Relaxed point defects in Ti7SiN8 (Fm-3m)

Each is one defect in a periodic cell, named by the atoms that it adds and removes. Nearby atoms may have rearranged, and its site needn't be the most stable one. Unless it was free, the lattice is the bulk crystal's, which may come from another functional.

One interstitial H atom (HN32Si4Ti28, net moment 2.7 μB), relaxed in r2SCAN with the lattice free:
65
Lattice="-0.0006 -0.0006 -8.4253 8.4253 -0.0006 0.0006 8.4253 -8.4265 -8.4253" pbc="T T T"
N 12.66 -8.424 -14.854
Ti 10.536 -8.412 -14.781
Ti 14.764 -8.413 -14.767
N 8.43 -8.425 -14.561
Si 8.434 -8.421 -12.702
N 14.851 -8.424 -12.663
N 10.414 -8.425 -12.647
Ti 12.647 -8.424 -12.65
N 8.43 -6.441 -12.647
Ti 6.335 -6.32 -12.642
Ti 10.529 -6.326 -12.648
N 12.647 -6.155 -12.65
N 4.221 -4.207 -10.703
N 10.562 -6.293 -10.565
Ti 10.475 -8.416 -10.478
Ti 14.778 -8.412 -10.539
Ti 8.438 -6.38 -10.478
N 6.331 -6.317 -10.541
Ti 12.645 -6.326 -10.532
Ti 6.335 -4.216 -10.538
Ti 10.529 -4.21 -10.532
N 12.644 -8.425 -10.417
N 8.43 -4.211 -10.417
H 9.351 -7.504 -9.354
Si 12.699 -8.421 -8.437
N 14.558 -8.425 -8.433
Ti 10.475 -6.38 -8.441
N 12.644 -6.441 -8.433
Ti 6.353 -6.318 -8.446
N 8.399 -5.953 -8.402
Ti 4.222 -4.207 -8.435
N 6.425 -4.194 -8.434
Si 8.434 -4.155 -8.437
N 10.414 -4.211 -8.433
N 8.43 -2.296 -8.433
Ti 2.111 -2.076 -8.446
Ti 6.339 -2.09 -8.445
N 4.235 -2.004 -8.434
Ti 8.352 -0.077 -8.355
N 2.476 -0.03 -8.402
Ti 8.443 -6.318 -6.356
N 8.431 -4.194 -6.428
N 6.325 -6.314 -6.328
N 10.538 -6.317 -6.334
Ti 12.639 -6.32 -6.338
Ti 6.327 -4.214 -6.33
Ti 10.535 -4.216 -6.338
N 2.115 -2.104 -6.328
Ti 4.215 -2.102 -6.33
N 6.324 -2.105 -6.327
Ti 8.442 -2.09 -6.342
N 4.22 -4.209 -6.176
Si 4.215 -4.214 -4.218
N 6.173 -4.209 -4.223
Ti 8.432 -4.207 -4.225
N 10.7 -4.207 -4.224
N 4.22 -2.256 -4.223
Ti 2.11 -2.093 -4.217
Ti 6.327 -2.102 -4.218
N 8.431 -2.004 -4.238
N 8.399 -0.03 -2.479
N 2.112 -2.097 -2.115
Ti 4.214 -2.093 -2.113
N 6.325 -2.104 -2.118
Ti 8.443 -2.076 -2.114

One interstitial B atom (BN64Si8Ti56, net moment 3.6 μB), relaxed in r2SCAN with the lattice free:
129
Lattice="0 -8.4095 -8.4095 8.4095 0 8.4095 -16.8622 16.7758 16.8623" pbc="T T T"
N 2.115 -6.308 -2.108
Ti -2.077 -4.191 -2.132
N 0.007 -4.199 -1.947
N 1.931 -4.236 -0.001
Ti 4.197 -4.221 0.003
N -0.029 -2.275 -0.001
Ti 2.005 -2.202 -0.023
Ti -2.1 -2.1 -0.001
N -4.217 -1.953 0.007
Ti -0.015 -0.01 0.003
N -4.217 -0.014 1.946
N 6.308 -6.308 2.085
N -2.123 -2.113 2.107
Ti -0.024 -2.132 2.126
N 2.082 -2.124 2.118
Ti -6.327 -0.018 2.118
Ti -2.1 -0.005 2.094
Ti 4.223 -2.202 2.195
Ti 2.005 0.017 2.195
N 4.201 -4.236 2.269
N -0.029 -0.005 2.269
N 6.147 -4.199 4.193
N 4.201 -2.275 4.229
Ti 2.074 -2.132 4.224
N -0.016 -1.953 4.216
Ti -4.205 -0.002 4.213
N -1.942 -0.002 4.19
Si -0.017 -0.005 4.217
N 1.931 -0.005 4.229
Ti 4.197 -0.01 4.215
N 0.007 1.941 4.193
Ti -6.33 2.084 4.213
Ti -2.077 2.126 4.184
N -4.205 2.262 4.19
Si -12.639 4.17 4.234
Si -4.209 4.186 4.217
N 0.01 -0.002 6.142
N -4.205 4.213 6.142
N 2.093 -2.113 6.323
Ti 4.201 -2.1 6.3
N 6.308 -2.092 6.302
Ti -2.058 -0.02 6.258
Ti 2.106 -0.005 6.3
N -6.322 2.08 6.323
Ti -4.224 2.145 6.258
N -2.079 2.124 6.279
Ti 0.016 2.126 6.277
Ti -10.54 4.186 6.33
Ti -6.33 4.19 6.319
N 4.206 0 6.472
N -8.434 4.179 6.483
Ti -0.013 -0.002 8.405
N 2.254 -0.014 8.417
Si 4.193 -0.013 8.416
N 6.138 0 8.404
N 4.206 1.931 8.404
Ti -2.058 2.145 8.424
Ti 2.106 2.103 8.408
N 0.01 2.262 8.405
Si -8.443 4.17 8.43
N -6.485 4.181 8.422
Ti -4.205 4.191 8.405
N -1.942 4.213 8.405
Si -0.017 4.186 8.409
N -8.432 6.128 8.422
Ti -10.504 6.31 8.43
Ti -6.327 6.285 8.422
N -14.744 8.335 8.477
Si -13.093 7.929 8.883
N -0.016 4.187 10.356
N -2.123 2.08 10.522
Ti -0.013 2.084 10.53
N 2.093 2.08 10.516
Ti 4.201 2.103 10.503
Ti -6.321 4.169 10.521
Ti -2.119 4.19 10.53
Ti 2.074 4.18 10.535
N -10.55 6.274 10.539
Ti -8.444 6.292 10.521
N -6.331 6.282 10.531
Ti -4.222 6.285 10.527
N -12.687 8.335 10.535
Ti -10.504 8.383 10.503
N -4.222 4.181 10.685
N -8.432 8.39 10.685
N -2.283 4.179 12.634
Ti -0.015 4.188 12.625
N 2.254 4.187 12.626
N -4.222 6.128 12.632
Ti -6.321 6.292 12.644
Ti -2.119 6.282 12.623
N -8.43 6.44 12.63
N -10.378 8.379 12.631
Si -8.443 8.383 12.643
N -6.485 8.39 12.632
N -8.434 10.33 12.634
Ti -10.54 10.483 12.627
N -12.643 10.644 12.631
Ti -14.753 10.489 12.651
N -8.432 8.379 14.578
N -12.643 12.591 14.578
N -6.339 6.274 14.749
Ti -4.23 6.31 14.704
N -2.123 6.29 14.733
Ti -0.013 6.282 14.729
Ti -6.303 8.383 14.704
N -10.538 10.485 14.738
Ti -8.427 10.483 14.739
Ti -14.753 12.571 14.733
Ti -10.553 8.375 14.753
N -4.155 8.457 14.826
Ti -12.647 10.469 14.753
B -3.629 8.984 16.238
N -2.217 8.457 16.765
N -4.155 10.396 16.765
Ti -10.553 10.469 16.847
Ti -6.303 10.518 16.839
N -8.432 10.644 16.843
N -10.378 12.591 16.843
N -12.687 14.688 16.887
N -8.43 12.592 18.782
N -6.339 10.473 18.948
Ti -4.23 10.518 18.913
Ti -8.451 10.489 18.953
Ti -10.533 12.571 18.953
N -6.173 12.592 21.04
Ti -8.45 12.572 21.06
Ti -10.533 14.679 21.06
Ti -8.451 14.679 23.143

One interstitial F atom (FN64Si8Ti56), relaxed in r2SCAN with the lattice free:
129
Lattice="8.4427 -0.0131 -8.445 -8.4425 -8.4454 -0.013 16.8712 16.8788 -16.878" pbc="T T T"
N 18.984 10.539 -23.219
Ti 16.89 10.606 -23.158
Ti 23.145 16.842 -23.162
N 16.85 8.444 -22.949
N 12.67 6.142 -21.124
Ti 14.754 6.327 -21.105
N 14.911 8.434 -21.085
Si 16.871 8.426 -21.096
N 16.86 10.379 -21.081
Ti 18.964 10.545 -21.1
N 19.165 12.626 -21.116
Ti 19.058 14.682 -21.119
N 12.646 8.425 -19.119
N 16.854 8.44 -19.13
N 16.878 12.644 -19.12
Ti 12.675 6.32 -18.977
N 14.76 6.324 -19.003
Ti 10.602 8.431 -18.982
Ti 14.716 8.426 -19.015
N 14.758 10.547 -18.991
Ti 16.864 10.577 -19.017
Ti 18.984 12.622 -19.008
Ti 14.782 12.657 -18.978
Ti 16.848 14.679 -18.98
N 19.019 14.714 -19.037
F 17.613 16.104 -17.719
N 8.458 2.313 -16.868
N 10.497 4.163 -16.873
N 12.641 6.207 -16.893
Ti 14.726 6.311 -16.907
Ti 10.558 6.378 -16.906
N 11.122 8.433 -16.891
N 14.554 8.459 -16.863
Ti 10.497 10.472 -16.898
N 12.689 10.491 -16.869
Ti 14.823 10.618 -16.89
N 14.647 12.643 -16.888
N 16.827 14.171 -16.88
Ti 14.813 14.731 -16.899
Si 8.712 4.07 -16.612
Si 12.796 8.7 -16.615
N 6.331 2.109 -14.774
N 8.461 4.169 -14.831
Ti 8.427 6.35 -14.845
N 10.54 6.328 -14.79
Ti 12.658 6.304 -14.805
N 14.766 6.317 -14.783
Ti 10.502 8.432 -14.849
N 12.688 8.453 -14.831
Ti 14.758 12.66 -14.784
N 14.76 14.761 -14.774
Ti 6.382 -0.009 -14.721
Ti 8.439 2.036 -14.704
Ti 10.604 4.209 -14.723
Ti 12.643 10.602 -14.718
N 12.659 12.663 -14.595
Ti 6.304 -2.107 -12.671
N 6.186 -0.016 -12.698
Ti 6.356 2.083 -12.67
Ti 10.535 2.102 -12.657
N 8.441 2.23 -12.69
N 4.219 2.265 -12.665
Si 4.24 4.207 -12.657
N 6.171 4.209 -12.676
N 10.72 4.211 -12.657
Ti 8.467 4.291 -12.668
N 12.65 6.165 -12.673
Ti 10.53 6.33 -12.663
N 8.421 6.501 -12.664
N 10.365 8.442 -12.661
Ti 12.574 8.436 -12.666
N 8.362 0.059 -11.185
N 4.215 -4.24 -10.722
N 4.212 4.207 -10.717
Ti 4.226 -2.112 -10.569
Ti 6.367 -0.016 -10.623
Ti 4.211 2.064 -10.594
N 6.322 2.1 -10.572
Ti 8.431 2.056 -10.617
Ti 6.333 4.224 -10.562
Ti 10.512 4.208 -10.579
N 10.535 6.324 -10.563
N 10.537 10.536 -10.551
Ti 8.41 6.351 -10.536
Ti 10.51 8.436 -10.531
N 4.201 -0.023 -10.448
N 8.427 4.225 -10.437
N 1.928 -4.234 -8.475
Ti 2.076 -2.097 -8.479
N 4.208 -1.993 -8.473
N 2.26 -0.035 -8.481
Si 4.248 -0.026 -8.464
N 6.109 -0.019 -8.469
N 4.193 1.902 -8.464
Ti 2.11 2.023 -8.466
Ti 6.274 2.147 -8.479
N 8.419 2.34 -8.456
N 6.475 4.237 -8.459
Si 8.438 4.201 -8.457
N 8.416 6.183 -8.473
Ti 4.147 -4.231 -8.402
Ti 0.002 0 -8.417
Ti 4.258 4.116 -8.416
Ti -0.273 -8.152 -8.095
N -0.014 -4.203 -6.554
N 4.195 -0.025 -6.549
Ti 2.126 -4.236 -6.375
Ti 4.226 -2.168 -6.396
Ti -0.016 -2.127 -6.436
N 2.112 -2.136 -6.37
Ti 2.116 -0.021 -6.429
Ti 6.286 4.208 -6.366
N 2.12 2.091 -6.333
Ti 4.233 2.108 -6.336
N 6.323 2.11 -6.329
N 4.223 4.217 -6.153
N 0.022 -0.035 -6.102
Si 0.298 -0.309 -4.352
Ti 0.036 -4.285 -4.346
N 0.031 -2.085 -4.279
N 2.072 -0.046 -4.273
Ti 4.274 -0.013 -4.334
Ti -2.12 -6.338 -4.231
Si -4.209 -4.22 -4.209
N -2.272 -4.218 -4.235
N 4.211 2.267 -4.224
Ti -4.222 -6.359 -2.145
N -2.104 -2.105 -2.118
N 2.096 2.095 -2.105

One interstitial O atom (N64OSi8Ti56, net moment 3.8 μB), relaxed in r2SCAN with the lattice free:
129
Lattice="-8.4218 0.0287 8.4218 0.0287 -8.4218 8.4218 16.815 16.815 -16.8149" pbc="T T T"
N 12.615 12.618 -10.676
Ti 12.604 14.71 -10.537
N 12.65 10.386 -8.429
Ti 10.565 10.556 -8.415
N 10.323 12.612 -8.406
Ti 10.444 14.668 -8.413
N 12.659 8.432 -6.54
N 8.4 12.624 -6.44
Ti 6.336 8.406 -6.294
Ti 10.54 8.417 -6.32
Ti 14.783 8.408 -6.345
Ti 8.415 10.523 -6.313
N 10.528 10.521 -6.308
Ti 12.635 10.556 -6.345
Ti 10.501 12.615 -6.281
Ti 8.392 14.725 -6.281
N 8.435 8.413 -6.112
Ti 12.616 8.389 -4.377
N 4.205 6.125 -4.196
N 12.64 6.106 -4.215
Ti 6.327 6.299 -4.196
Ti 10.516 6.289 -4.22
N 8.417 6.453 -4.197
N 6.474 8.417 -4.202
Si 8.431 8.423 -4.211
N 10.333 8.413 -4.215
N 8.415 10.389 -4.194
Ti 6.299 10.523 -4.212
N 6.165 12.638 -4.194
Ti 8.411 12.635 -4.19
N 4.207 4.186 -2.254
N 8.422 8.417 -2.254
Ti 2.112 4.217 -2.107
Ti 6.306 4.201 -2.085
Ti 10.525 4.19 -2.107
N 2.106 6.33 -2.106
N 6.317 6.316 -2.097
Ti 8.417 6.299 -2.107
N 10.519 6.292 -2.1
Ti 4.213 6.367 -2.141
Ti 2.143 8.437 -2.141
Ti 6.322 8.424 -2.102
Ti 10.515 8.406 -2.115
Ti 4.2 10.546 -2.102
N 6.315 10.539 -2.095
N 4.228 8.452 -1.971
N 8.417 4.19 -1.943
Ti 6.223 1.996 0.022
Ti 2.093 2.138 0.009
N 8.413 2.248 0.013
Si 0.01 4.233 -0.007
N 1.911 4.237 0.003
N 6.475 4.186 0.013
Si 8.393 4.166 0.01
Ti 4.194 4.4 0.026
N 0.013 6.135 0.003
N 8.417 6.125 0.016
Ti 2.118 6.342 -0.001
Ti 6.361 6.367 0.007
N 4.237 6.562 -0.017
Ti 0.176 8.418 0.026
Si 4.218 8.442 0.002
N 2.338 8.461 -0.017
N 6.191 8.452 -0.008
N 4.095 2.525 0.125
N 4.221 -0.006 1.981
N -0.004 4.219 1.963
Ti -0.005 2.129 2.117
N 2.097 2.122 2.123
Ti 4.211 2.138 2.127
N 6.321 2.094 2.108
Ti -2.094 4.219 2.117
Ti 2.094 4.243 2.126
Ti 6.328 4.217 2.109
N -2.102 6.321 2.123
Ti 0.019 6.318 2.126
N 2.117 6.341 2.103
Ti 4.222 6.342 2.102
N 6.326 6.33 2.114
Ti 2.051 0.013 2.17
N -0.005 0.007 2.29
N 4.218 4.237 2.31
Ti -2.094 -2.086 4.199
Ti 2.108 -2.118 4.222
N 0.007 -1.96 4.213
N -1.947 0.009 4.229
Si -0.029 0.012 4.25
N 1.93 0.007 4.226
Ti 4.218 -0.009 4.209
N -0.005 1.965 4.225
Ti -2.116 2.108 4.215
Ti 2.104 2.129 4.225
N -4.215 2.277 4.229
N 4.222 2.276 4.22
Si -4.211 4.195 4.25
N -2.258 4.219 4.225
Ti 0.001 4.224 4.22
N 2.258 4.219 4.225
Si 4.228 4.233 4.211
N -4.327 -0.103 5.891
N -0.009 0.009 6.168
Ti -2.094 -4.188 6.315
N -2.101 -2.086 6.322
Ti 0.022 -2.086 6.314
N -6.31 2.122 6.322
N -2.108 2.116 6.328
Ti 0.006 2.108 6.337
N 2.121 2.119 6.325
N 0.021 -4.205 6.448
Ti -2.199 0 6.419
Ti -4.224 2.025 6.419
O -3.56 0.663 7.781
Ti -2.071 -6.297 8.413
N 0.029 -6.146 8.42
Ti -4.204 -4.186 8.425
N -1.919 -4.197 8.42
Ti -2.058 -2.105 8.431
N -4.201 -1.958 8.422
Ti -8.41 0.02 8.425
N -6.182 0.022 8.422
N -1.67 -0.103 8.547
Si -4.498 -0.274 8.719
N -2.076 -6.303 10.522
N -6.31 -2.086 10.53
Ti -4.182 -2.147 10.591
N -4.188 -4.203 10.712
Ti -6.281 -6.292 12.621
N -6.155 -4.191 12.635
Ti -8.383 -6.292 14.737

One interstitial C atom (CN64Si8Ti56, net moment 3.6 μB), relaxed in r2SCAN with the lattice free:
129
Lattice="8.419 -0.0016 -8.4372 -8.419 8.4372 0.0016 16.847 16.8802 -16.8623" pbc="T T T"
Ti 23.113 16.88 -23.163
Ti 21.045 18.986 -23.196
Ti 18.95 21.091 -23.2
Ti 16.837 23.204 -23.202
N 21.046 14.578 -21.113
N 18.777 16.868 -21.119
Ti 21.05 16.859 -21.099
N 16.835 18.832 -21.098
Ti 18.95 18.982 -21.091
N 14.578 21.085 -21.097
Ti 16.834 21.093 -21.09
Ti 14.756 23.18 -21.107
N 16.825 16.871 -19.18
N 12.627 21.071 -19.168
Ti 18.909 16.852 -19.089
Ti 12.613 23.126 -19.056
Ti 18.921 12.632 -19.003
N 18.929 14.736 -19.011
Ti 16.817 14.758 -18.989
Ti 14.727 16.871 -18.971
Ti 12.623 19.005 -18.953
N 14.727 18.977 -18.973
Ti 16.837 18.98 -18.979
Ti 14.756 21.076 -19.002
N 16.83 12.644 -18.831
N 12.611 16.887 -18.766
N 16.819 10.702 -16.876
Si 16.807 12.644 -16.875
N 14.9 12.664 -16.874
Ti 12.648 12.787 -16.912
N 16.825 14.566 -16.875
Ti 14.727 14.776 -16.876
N 12.611 14.981 -16.86
N 10.653 16.887 -16.86
Si 12.622 16.877 -16.87
N 14.547 16.892 -16.855
Ti 16.742 16.86 -16.887
N 12.612 18.834 -16.858
Ti 10.518 18.991 -16.874
Ti 14.694 19.021 -16.865
N 10.358 21.065 -16.878
Ti 12.631 21.085 -16.886
Ti 10.49 23.095 -16.893
N 12.612 16.889 -14.912
N 8.416 21.086 -14.913
Ti 14.704 8.442 -14.752
Ti 12.628 10.512 -14.8
N 14.722 10.543 -14.768
Ti 10.515 12.661 -14.767
Ti 14.726 12.66 -14.76
Ti 8.409 14.766 -14.774
N 10.515 14.77 -14.774
N 14.727 14.774 -14.77
Ti 10.518 16.873 -14.756
Ti 8.402 18.973 -14.774
N 10.513 18.981 -14.766
Ti 12.623 14.794 -14.742
N 12.623 12.643 -14.613
N 8.4 16.873 -14.608
N 12.701 8.406 -14.481
N 12.62 6.147 -12.653
N 10.363 8.431 -12.658
N 8.415 10.393 -12.662
Ti 10.515 10.544 -12.65
N 12.623 10.699 -12.668
N 10.674 12.645 -12.666
Si 12.625 12.628 -12.683
N 6.143 12.651 -12.661
Ti 8.401 12.653 -12.658
Ti 10.502 14.746 -12.678
N 8.411 14.918 -12.666
Si 8.387 16.874 -12.665
Ti 6.314 14.754 -12.644
N 6.481 16.874 -12.646
Ti 6.307 18.988 -12.65
Ti 4.229 16.836 -12.522
N 8.424 8.429 -10.74
N 4.201 12.66 -10.727
Ti 10.512 4.218 -10.554
Ti 8.42 6.318 -10.557
Ti 6.373 8.441 -10.617
N 6.31 10.547 -10.557
Ti 6.314 12.667 -10.557
N 10.52 6.331 -10.545
N 4.216 8.41 -10.479
Ti 10.486 8.439 -10.517
Ti 8.409 10.537 -10.546
N 10.515 10.537 -10.541
Ti 4.21 10.569 -10.546
Ti 4.205 14.774 -10.538
N 6.304 14.771 -10.54
N 8.417 4.209 -10.415
Si 4.473 8.098 -8.778
N 4.216 6.396 -8.466
C 1.872 8.363 -8.512
N 6.142 8.425 -8.45
Ti 8.401 8.418 -8.458
N 4.282 10.831 -8.469
N 8.414 2.286 -8.446
N 6.479 4.202 -8.448
N 8.424 6.135 -8.446
Ti 6.373 6.259 -8.435
Ti 2.14 10.522 -8.444
Ti 6.285 10.561 -8.432
Si 0.015 12.626 -8.442
N 1.944 12.655 -8.443
Ti 2.067 14.796 -8.435
N 3.087 8.807 -8.069
N -0.004 12.651 -6.481
Ti 2.14 8.432 -6.353
N 6.303 2.103 -6.337
Ti 6.312 4.203 -6.322
N 2.105 6.325 -6.344
Ti 4.21 6.33 -6.307
N 6.31 6.319 -6.329
Ti -0.005 10.537 -6.338
N 2.096 10.554 -6.321
N 4.201 4.218 -6.174
N -0.005 8.431 -6.153
N 4.201 2.266 -4.222
N 2.248 4.212 -4.228
Si 4.2 4.221 -4.219
Ti 2.093 6.323 -4.22
N -0.002 6.463 -4.229
N -1.94 8.429 -4.236
Si 0.015 8.433 -4.25
Ti -2.107 10.555 -4.235
N 2.105 2.096 -2.115
N -2.109 6.312 -2.128

One interstitial P atom (N64PSi8Ti56, net moment 3.4 μB), relaxed in r2SCAN with the lattice free:
129
Lattice="0.0174 8.4322 8.4655 -8.4655 8.4322 -0.0174 -16.9049 16.8556 16.9049" pbc="T T T"
N -2.108 2.128 2.103
N -6.311 6.325 2.106
N -4.212 4.225 2.256
N -8.453 8.441 2.308
Si -4.228 4.23 4.223
N -2.261 4.225 4.207
N -4.21 6.188 4.205
Ti -6.319 6.346 4.232
N -6.472 8.442 4.206
Si -8.456 8.451 4.189
N -8.446 10.392 4.202
N -8.443 8.44 6.141
N -12.7 12.657 6.119
N -6.34 6.336 6.335
Ti -4.236 6.346 6.314
N -2.111 6.325 6.306
Ti -6.319 8.441 6.314
N -10.57 10.543 6.301
Ti -8.456 10.484 6.268
N -6.315 10.548 6.31
Ti -10.597 12.651 6.289
N -8.432 12.632 6.404
N -4.211 8.442 6.468
Si -8.117 12.392 8.112
N -10.955 12.54 8.319
P -8.353 14.896 8.348
N -6.146 8.44 8.438
N -2.313 8.441 8.448
Ti -8.424 8.46 8.419
N -4.207 10.392 8.441
Ti -10.58 10.571 8.425
N -8.433 10.708 8.428
N -6.409 12.632 8.427
Ti -10.676 14.691 8.412
Ti -14.831 14.815 8.422
N -12.715 14.921 8.423
Si -4.194 8.451 8.451
Ti -6.273 10.484 8.451
N -9.042 13.52 9.037
Ti -10.43 12.703 10.425
N -12.679 16.874 10.388
N -10.543 10.578 10.538
N -14.794 14.772 10.527
Ti -14.799 16.882 10.537
N -6.306 10.543 10.565
Ti -8.43 10.571 10.575
Ti -6.294 12.651 10.593
Ti -12.689 14.769 10.553
N -10.587 14.794 10.582
Ti -10.555 16.872 10.55
Ti -12.661 18.972 10.573
N -12.647 12.663 10.697
Ti -8.417 14.691 10.671
N -16.904 16.899 10.687
N -8.323 12.54 10.95
Si -12.616 12.66 12.611
N -10.701 12.663 12.642
N -12.655 14.611 12.65
Ti -14.76 14.784 12.627
Si -16.91 16.92 12.635
N -14.926 16.872 12.647
Ti -12.654 16.89 12.65
N -6.124 12.657 12.695
Ti -10.558 14.769 12.684
N -8.428 14.921 12.71
N -10.393 16.874 12.674
N -16.9 18.812 12.67
Ti -19.022 18.997 12.651
Ti -14.764 18.961 12.679
Ti -10.578 18.972 12.656
N -12.666 19.142 12.662
Ti -16.879 21.063 12.831
N -16.907 16.875 14.519
N -21.103 21.085 14.569
N -14.735 14.766 14.73
Ti -12.632 14.784 14.755
N -10.532 14.772 14.79
Ti -8.427 14.815 14.826
Ti -14.782 16.871 14.777
Ti -10.542 16.882 14.794
N -19.015 18.983 14.774
Ti -16.905 18.95 14.81
N -14.796 18.973 14.791
Ti -12.683 18.961 14.759
Ti -19.043 21.093 14.815
Ti -14.794 21.085 14.789
N -12.652 16.872 14.921
N -16.914 21.107 14.994
N -14.524 16.875 16.902
Si -12.64 16.92 16.905
N -10.692 16.899 16.899
N -12.675 18.812 16.895
Ti -19.044 19.012 16.889
Ti -14.814 18.95 16.9
N -16.914 19.232 16.909
Ti -21.118 21.079 16.862
N -18.871 21.107 16.904
Si -16.89 21.103 16.885
N -14.999 21.107 16.909
Ti -12.836 21.063 16.875
N -16.901 23.065 16.896
Ti -23.016 23.182 16.852
Ti -19.003 23.201 16.879
N -21.032 23.367 16.881
Ti -16.984 17.104 16.979
N -16.909 21.107 18.866
N -21.105 25.311 18.865
Ti -16.894 19.012 19.039
N -14.779 18.983 19.01
Ti -12.656 18.997 19.017
Ti -19.009 21.096 19.004
Ti -14.82 21.093 19.038
Ti -21.115 23.19 19
N -19 23.208 18.995
Ti -16.884 23.201 18.999
Ti -23.229 25.303 18.999
Ti -18.988 25.32 18.983
N -16.886 23.367 21.027
Ti -16.867 21.079 21.113
N -14.574 21.085 21.098
Ti -19.005 23.19 21.11
Ti -21.119 25.318 21.114
N -18.869 25.311 21.1
Ti -23.199 27.388 21.092
N -21.106 27.557 21.101
Ti -16.857 23.182 23.011
Ti -23.144 29.526 23.139
Ti -19.004 25.303 23.224
Ti -21.096 27.388 23.194
